Relaxed structures: Fm-3m Ag(111) on Im-3 CoSb3(110)

16 cells of Ag(111) on 2 of CoSb3(110), with [2-31] along [1-1-1]; the film is strained by +2.6% and −2.9% in the plane and +0.3% along its normal. The learned potential PET-MAD placed the film on the substrate, for up to three pairs of terminations. DFT then relaxed up to 6 Å on each side of the interface, with the rest of the substrate held and the rest of the film rigid, and the same atoms of each slab alone.

The interface (Ag80Co32Sb96), relaxed in r2SCAN+rVV10:
208
Lattice="7.811 0 0 2.6037 14.7286 0 0 0 50.4" pbc="T T F"
Co 3.855 0.066 7.143
Co 9.062 7.431 7.143
Sb 2.55 1.949 7.865
Sb 4.385 4.216 7.922
Sb 7.886 5.483 7.926
Sb 7.757 9.313 7.865
Sb 9.593 11.58 7.922
Sb 5.282 12.848 7.926
Sb 5.277 0.052 9.047
Sb 6.793 2.501 9.039
Sb 2.674 7.417 9.047
Sb 4.19 9.865 9.039
Sb 6.179 6.685 9.942
Sb 3.575 14.049 9.942
Co 1.281 1.845 10.032
Co 3.938 5.501 10.049
Co 6.489 9.21 10.032
Co 9.146 12.865 10.049
Sb 1.728 4.322 10.086
Sb 6.935 11.686 10.086
Sb 3.483 1.268 11.105
Sb 8.69 8.633 11.105
Sb 5.135 3.628 11.162
Sb 2.532 10.992 11.162
Sb 7.86 5.488 12.125
Sb 5.256 12.853 12.125
Sb 7.841 1.807 12.215
Sb 3.524 6.73 12.234
Sb 5.238 9.171 12.215
Sb 8.731 14.094 12.234
Co 3.905 0 13.248
Co 6.509 3.682 13.248
Co 1.302 7.364 13.248
Co 3.905 11.046 13.248
Sb 1.694 0.64 14.262
Sb 5.169 5.554 14.262
Sb 6.902 8.004 14.262
Sb 2.565 12.918 14.262
Sb 5.169 1.868 14.362
Sb 2.565 9.233 14.362
Sb 7.85 3.74 15.376
Sb 1.694 6.081 15.376
Sb 5.246 11.104 15.376
Sb 6.902 13.446 15.376
Co 1.302 1.841 16.437
Sb 3.513 3.039 16.39
Co 3.905 5.523 16.437
Co 6.509 9.205 16.437
Sb 8.721 10.403 16.39
Co 9.113 12.887 16.437
Sb 6.902 0.643 16.484
Sb 4.298 8.007 16.484
Sb 6.117 4.965 17.498
Sb 7.772 7.306 17.498
Sb 3.513 12.329 17.498
Sb 5.169 14.671 17.498
Sb 5.246 1.814 18.512
Sb 2.642 9.178 18.512
Sb 0.91 3.042 18.612
Sb 2.642 5.493 18.612
Sb 6.117 10.406 18.612
Sb 7.85 12.857 18.612
Co 3.905 0 19.626
Co 6.509 3.682 19.626
Co 1.302 7.364 19.626
Co 3.905 11.046 19.626
Sb 2.565 1.872 20.64
Sb 4.298 4.322 20.64
Sb 7.772 9.236 20.64
Sb 9.505 11.686 20.64
Sb 7.772 5.551 20.74
Sb 5.169 12.915 20.74
Sb 5.246 0.058 21.754
Sb 6.902 2.399 21.754
Sb 2.642 7.422 21.754
Sb 4.298 9.763 21.754
Co 1.302 1.841 22.815
Co 3.905 5.523 22.815
Sb 6.117 6.721 22.768
Co 6.509 9.205 22.815
Co 9.113 12.887 22.815
Sb 3.513 14.085 22.768
Sb 1.694 4.325 22.862
Sb 6.902 11.69 22.862
Sb 3.513 1.283 23.876
Sb 5.169 3.624 23.876
Sb 8.72 8.647 23.876
Sb 2.565 10.989 23.876
Sb 7.85 5.496 24.89
Sb 5.246 12.86 24.89
Sb 7.85 1.811 24.99
Sb 3.513 6.724 24.99
Sb 5.246 9.175 24.99
Sb 8.72 14.089 24.99
Co 3.905 0 26.004
Co 6.509 3.682 26.004
Co 1.302 7.364 26.004
Co 3.905 11.046 26.004
Sb 1.694 0.628 27.044
Sb 5.152 5.55 26.995
Sb 2.572 12.941 26.985
Sb 5.187 1.86 27.132
Sb 6.875 7.969 27.057
Sb 2.519 9.263 27.12
Sb 5.331 11.081 28.042
Sb 7.877 3.725 28.104
Sb 1.664 6.097 28.159
Sb 6.923 13.47 28.18
Sb 3.5 3.056 29.092
Sb 8.583 10.469 29.077
Co 1.33 1.828 29.214
Co 3.893 5.523 29.165
Co 6.441 9.196 29.241
Co 9.159 12.92 29.158
Sb 6.895 0.671 29.317
Sb 4.228 8.011 29.263
Sb 3.659 12.405 29.969
Sb 6.138 5.023 30.1
Sb 7.792 7.339 30.357
Sb 5.247 14.722 30.38
Sb 2.425 9.238 31.166
Sb 5.231 2.004 31.345
Sb 1.012 3.044 31.393
Sb 2.766 5.365 31.409
Sb 5.781 10.189 31.556
Sb 8.856 12.596 31.649
Co 3.502 11.225 32.025
Co 6.65 3.857 32.099
Ag 4.178 13.583 33.516
Ag 3.798 0.693 33.586
Ag 3.442 3.495 33.646
Ag 7.95 7.14 33.561
Ag 5.246 8.147 33.706
Ag 9.215 14.528 33.722
Ag 1.089 1.627 33.814
Ag 7.584 9.919 33.779
Ag 6.946 12.676 33.762
Ag 5.654 5.39 33.885
Ag 2.95 6.293 33.943
Ag 2.495 9.028 33.915
Ag 8.408 4.429 34.001
Ag 6.118 2.474 34.119
Ag 9.835 11.782 34.092
Ag 4.814 10.896 34.165
Ag 0.414 0.091 36.122
Ag 2.745 1.938 36.116
Ag 6.802 8.391 36.126
Ag 5.769 13.911 36.062
Ag 5.433 0.962 36.25
Ag 4.962 3.8 36.237
Ag 2.268 4.689 36.228
Ag 7.267 5.64 36.225
Ag 4.528 6.586 36.221
Ag 1.699 7.444 36.167
Ag 9.07 10.198 36.243
Ag 8.551 12.998 36.227
Ag 7.789 2.852 36.284
Ag 4.027 9.283 36.267
Ag 6.405 11.164 36.298
Ag 3.574 12.092 36.316
Ag 2.064 0.388 38.566
Ag 7.109 1.309 38.566
Ag 4.343 2.229 38.566
Ag 1.576 3.15 38.566
Ag 6.621 4.07 38.566
Ag 3.855 4.991 38.566
Ag 1.088 5.911 38.566
Ag 6.133 6.832 38.566
Ag 3.366 7.752 38.566
Ag 8.411 8.673 38.566
Ag 5.644 9.593 38.566
Ag 2.878 10.514 38.566
Ag 7.923 11.434 38.566
Ag 5.156 12.355 38.566
Ag 2.39 13.275 38.566
Ag 7.435 14.196 38.566
Ag 3.688 0.692 40.911
Ag 0.921 1.612 40.911
Ag 5.966 2.533 40.911
Ag 3.199 3.453 40.911
Ag 8.244 4.374 40.911
Ag 5.478 5.294 40.911
Ag 2.711 6.215 40.911
Ag 7.756 7.135 40.911
Ag 4.989 8.056 40.911
Ag 2.223 8.976 40.911
Ag 7.268 9.897 40.911
Ag 4.501 10.817 40.911
Ag 9.546 11.738 40.911
Ag 6.779 12.659 40.911
Ag 4.013 13.579 40.911
Ag 9.058 14.5 40.911
Ag 0.266 0.073 43.277
Ag 5.311 0.994 43.277
Ag 2.544 1.915 43.277
Ag 7.589 2.835 43.277
Ag 4.822 3.756 43.277
Ag 2.056 4.676 43.277
Ag 7.101 5.597 43.277
Ag 4.334 6.517 43.277
Ag 1.568 7.438 43.277
Ag 6.613 8.358 43.277
Ag 3.846 9.279 43.277
Ag 8.891 10.199 43.277
Ag 6.124 11.12 43.277
Ag 3.358 12.04 43.277
Ag 8.403 12.961 43.277
Ag 5.636 13.882 43.277

The strained slab of Fm-3m Ag(111) alone (Ag80), relaxed in r2SCAN+rVV10:
80
Lattice="7.811 0 0 2.6037 14.7286 0 0 0 23.04" pbc="T T F"
Ag 3.858 0.731 6.81
Ag 1.092 1.651 6.811
Ag 6.136 2.571 6.81
Ag 3.368 3.492 6.808
Ag 8.414 4.412 6.81
Ag 5.647 5.333 6.811
Ag 2.881 6.252 6.811
Ag 7.927 7.173 6.811
Ag 5.16 8.094 6.81
Ag 2.394 9.012 6.81
Ag 7.438 9.935 6.81
Ag 4.672 10.854 6.81
Ag 9.715 11.778 6.81
Ag 6.95 12.697 6.811
Ag 4.184 13.617 6.811
Ag 9.228 14.538 6.81
Ag 0.441 0.112 9.174
Ag 5.486 1.032 9.174
Ag 2.72 1.952 9.174
Ag 7.764 2.873 9.175
Ag 4.999 3.793 9.174
Ag 2.231 4.713 9.173
Ag 7.275 5.635 9.174
Ag 4.509 6.554 9.174
Ag 1.743 7.476 9.174
Ag 6.787 8.396 9.174
Ag 4.021 9.316 9.175
Ag 9.066 10.237 9.174
Ag 6.298 11.158 9.174
Ag 3.533 12.078 9.175
Ag 8.577 12.999 9.174
Ag 5.811 13.92 9.174
Ag 2.058 0.417 11.52
Ag 7.103 1.337 11.52
Ag 4.336 2.258 11.52
Ag 1.57 3.178 11.52
Ag 6.614 4.099 11.52
Ag 3.848 5.019 11.52
Ag 1.082 5.94 11.52
Ag 6.126 6.861 11.52
Ag 3.36 7.781 11.52
Ag 8.404 8.702 11.52
Ag 5.638 9.622 11.52
Ag 2.872 10.543 11.52
Ag 7.916 11.463 11.52
Ag 5.15 12.384 11.52
Ag 2.383 13.304 11.52
Ag 7.428 14.225 11.52
Ag 3.681 0.72 13.866
Ag 0.915 1.641 13.866
Ag 5.959 2.561 13.866
Ag 3.193 3.482 13.866
Ag 8.238 4.402 13.866
Ag 5.471 5.323 13.866
Ag 2.705 6.244 13.866
Ag 7.749 7.164 13.866
Ag 4.983 8.085 13.866
Ag 2.217 9.005 13.866
Ag 7.261 9.926 13.866
Ag 4.495 10.846 13.866
Ag 9.539 11.767 13.866
Ag 6.773 12.687 13.866
Ag 4.007 13.608 13.866
Ag 9.051 14.528 13.866
Ag 0.26 0.102 16.232
Ag 5.304 1.023 16.232
Ag 2.538 1.943 16.232
Ag 7.582 2.864 16.232
Ag 4.816 3.784 16.232
Ag 2.05 4.705 16.232
Ag 7.094 5.625 16.232
Ag 4.328 6.546 16.232
Ag 1.562 7.467 16.232
Ag 6.606 8.387 16.232
Ag 3.84 9.307 16.232
Ag 8.884 10.228 16.232
Ag 6.118 11.149 16.232
Ag 3.352 12.069 16.232
Ag 8.396 12.99 16.232
Ag 5.63 13.91 16.232

The interface (Ag80Co32Sb96), relaxed in r2SCAN+rVV10:
208
Lattice="7.811 0 0 2.6037 14.7286 0 0 0 50.4" pbc="T T F"
Co 3.841 5.29 7.091
Co 9.049 12.654 7.091
Sb 1.929 3.842 7.232
Sb 7.136 11.207 7.232
Sb 3.52 1.29 7.929
Sb 8.727 8.654 7.929
Sb 5.198 3.575 8.023
Sb 2.594 10.94 8.023
Sb 7.811 1.815 8.962
Sb 3.469 6.766 8.961
Sb 5.207 9.18 8.962
Sb 8.677 14.131 8.961
Sb 8.175 5.242 9.152
Sb 5.571 12.606 9.152
Co 6.522 3.678 10.118
Co 9.097 7.354 10.071
Co 3.918 11.042 10.118
Co 6.494 14.718 10.071
Sb 1.655 0.65 11.027
Sb 5.154 5.577 11.046
Sb 6.863 8.014 11.027
Sb 2.55 12.942 11.046
Sb 5.184 1.85 11.164
Sb 2.581 9.214 11.164
Sb 7.848 3.739 12.226
Sb 1.691 6.09 12.216
Sb 5.245 11.104 12.226
Sb 6.898 13.454 12.216
Co 1.302 1.841 13.248
Sb 3.513 3.039 13.201
Co 3.905 5.523 13.248
Co 6.509 9.205 13.248
Sb 8.721 10.403 13.201
Co 9.113 12.887 13.248
Sb 6.902 0.643 13.296
Sb 4.298 8.007 13.296
Sb 6.117 4.965 14.309
Sb 7.772 7.306 14.309
Sb 3.513 12.329 14.309
Sb 5.169 14.671 14.309
Sb 5.246 1.814 15.323
Sb 2.642 9.178 15.323
Sb 0.91 3.042 15.423
Sb 2.642 5.493 15.423
Sb 6.117 10.406 15.423
Sb 7.85 12.857 15.423
Co 3.905 0 16.437
Co 6.509 3.682 16.437
Co 1.302 7.364 16.437
Co 3.905 11.046 16.437
Sb 2.565 1.872 17.451
Sb 4.298 4.322 17.451
Sb 7.772 9.236 17.451
Sb 9.505 11.686 17.451
Sb 7.772 5.551 17.551
Sb 5.169 12.915 17.551
Sb 5.246 0.058 18.565
Sb 6.902 2.399 18.565
Sb 2.642 7.422 18.565
Sb 4.298 9.763 18.565
Co 1.302 1.841 19.626
Co 3.905 5.523 19.626
Sb 6.117 6.721 19.579
Co 6.509 9.205 19.626
Co 9.113 12.887 19.626
Sb 3.513 14.085 19.579
Sb 1.694 4.325 19.673
Sb 6.902 11.69 19.673
Sb 3.513 1.283 20.687
Sb 5.169 3.624 20.687
Sb 8.72 8.647 20.687
Sb 2.565 10.989 20.687
Sb 7.85 5.496 21.701
Sb 5.246 12.86 21.701
Sb 7.85 1.811 21.801
Sb 3.513 6.724 21.801
Sb 5.246 9.175 21.801
Sb 8.72 14.089 21.801
Co 3.905 0 22.815
Co 6.509 3.682 22.815
Co 1.302 7.364 22.815
Co 3.905 11.046 22.815
Sb 1.694 0.64 23.829
Sb 5.169 5.554 23.829
Sb 6.902 8.004 23.829
Sb 2.565 12.918 23.829
Sb 5.169 1.868 23.929
Sb 2.565 9.233 23.929
Sb 7.85 3.74 24.943
Sb 1.694 6.081 24.943
Sb 5.246 11.104 24.943
Sb 6.902 13.446 24.943
Co 1.302 1.841 26.004
Sb 3.513 3.039 25.956
Co 3.905 5.523 26.004
Co 6.509 9.205 26.004
Sb 8.721 10.403 25.956
Co 9.113 12.887 26.004
Sb 6.902 0.643 26.051
Sb 4.298 8.007 26.051
Sb 3.521 12.334 27.024
Sb 5.166 14.672 27.044
Sb 6.11 4.973 27.076
Sb 7.788 7.296 27.069
Sb 5.203 1.833 28.072
Sb 2.639 9.181 28.059
Sb 0.91 3.03 28.207
Sb 2.672 5.443 28.247
Sb 6.151 10.393 28.169
Sb 7.872 12.845 28.2
Co 3.923 11.045 29.106
Co 6.463 3.69 29.182
Co 1.329 7.361 29.199
Co 6.477 14.717 29.174
Sb 7.831 9.221 30.209
Sb 9.56 11.626 30.191
Sb 5.011 13.007 30.157
Sb 2.544 1.847 30.303
Sb 7.715 5.596 30.341
Sb 4.259 4.257 30.385
Sb 6.803 2.432 31.244
Sb 5.109 0.102 31.356
Sb 2.633 7.582 31.362
Sb 4.359 10.065 31.372
Sb 5.604 7.069 31.699
Sb 2.836 14.064 31.667
Co 1.008 1.571 32.168
Co 6.522 9.305 32.169
Ag 1.192 5.006 32.891
Ag 4.13 4.149 33.576
Ag 8.406 7.832 33.745
Ag 2.865 9.616 33.828
Ag 5.267 11.438 33.776
Ag 4.396 1.377 33.851
Ag 6.886 3.179 33.901
Ag 7.974 10.594 33.925
Ag 2.481 12.369 33.909
Ag 7.461 13.333 33.85
Ag 4.744 14.35 33.906
Ag 6.359 5.878 34.031
Ag 3.284 6.756 33.994
Ag 7.178 0.439 34.133
Ag 1.873 2.6 34.187
Ag 5.539 8.578 34.299
Ag 5.128 2.932 36.176
Ag 9.13 9.363 36.242
Ag 3.625 11.157 36.231
Ag 5.888 13.014 36.212
Ag 5.545 0.152 36.322
Ag 2.845 1.073 36.311
Ag 7.897 1.978 36.343
Ag 7.453 4.713 36.277
Ag 4.636 5.677 36.261
Ag 1.77 6.593 36.265
Ag 6.38 10.283 36.319
Ag 8.672 12.139 36.258
Ag 3.167 13.915 36.33
Ag 2.43 3.934 36.38
Ag 6.928 7.486 36.367
Ag 3.973 8.396 36.402
Ag 1.202 0.783 38.647
Ag 6.247 1.703 38.647
Ag 3.48 2.624 38.647
Ag 0.714 3.545 38.647
Ag 5.758 4.465 38.647
Ag 2.992 5.386 38.647
Ag 8.037 6.306 38.647
Ag 5.27 7.227 38.647
Ag 2.504 8.147 38.647
Ag 7.549 9.068 38.647
Ag 4.782 9.988 38.647
Ag 2.016 10.909 38.647
Ag 7.06 11.829 38.647
Ag 4.294 12.75 38.647
Ag 9.339 13.67 38.647
Ag 6.572 14.591 38.647
Ag 7.39 0.479 40.992
Ag 4.624 1.4 40.992
Ag 1.857 2.321 40.992
Ag 6.902 3.241 40.992
Ag 4.135 4.162 40.992
Ag 1.369 5.082 40.992
Ag 6.414 6.003 40.992
Ag 3.647 6.923 40.992
Ag 8.692 7.844 40.992
Ag 5.925 8.764 40.992
Ag 3.159 9.685 40.992
Ag 8.204 10.605 40.992
Ag 5.437 11.526 40.992
Ag 2.671 12.446 40.992
Ag 7.715 13.367 40.992
Ag 4.949 14.287 40.992
Ag 5.767 0.177 43.358
Ag 3 1.097 43.358
Ag 8.045 2.018 43.358
Ag 5.279 2.939 43.358
Ag 2.512 3.859 43.358
Ag 7.557 4.78 43.358
Ag 4.791 5.7 43.358
Ag 2.024 6.621 43.358
Ag 7.069 7.541 43.358
Ag 4.302 8.462 43.358
Ag 9.347 9.382 43.358
Ag 6.58 10.303 43.358
Ag 3.814 11.223 43.358
Ag 8.859 12.144 43.358
Ag 6.092 13.064 43.358
Ag 3.326 13.985 43.358
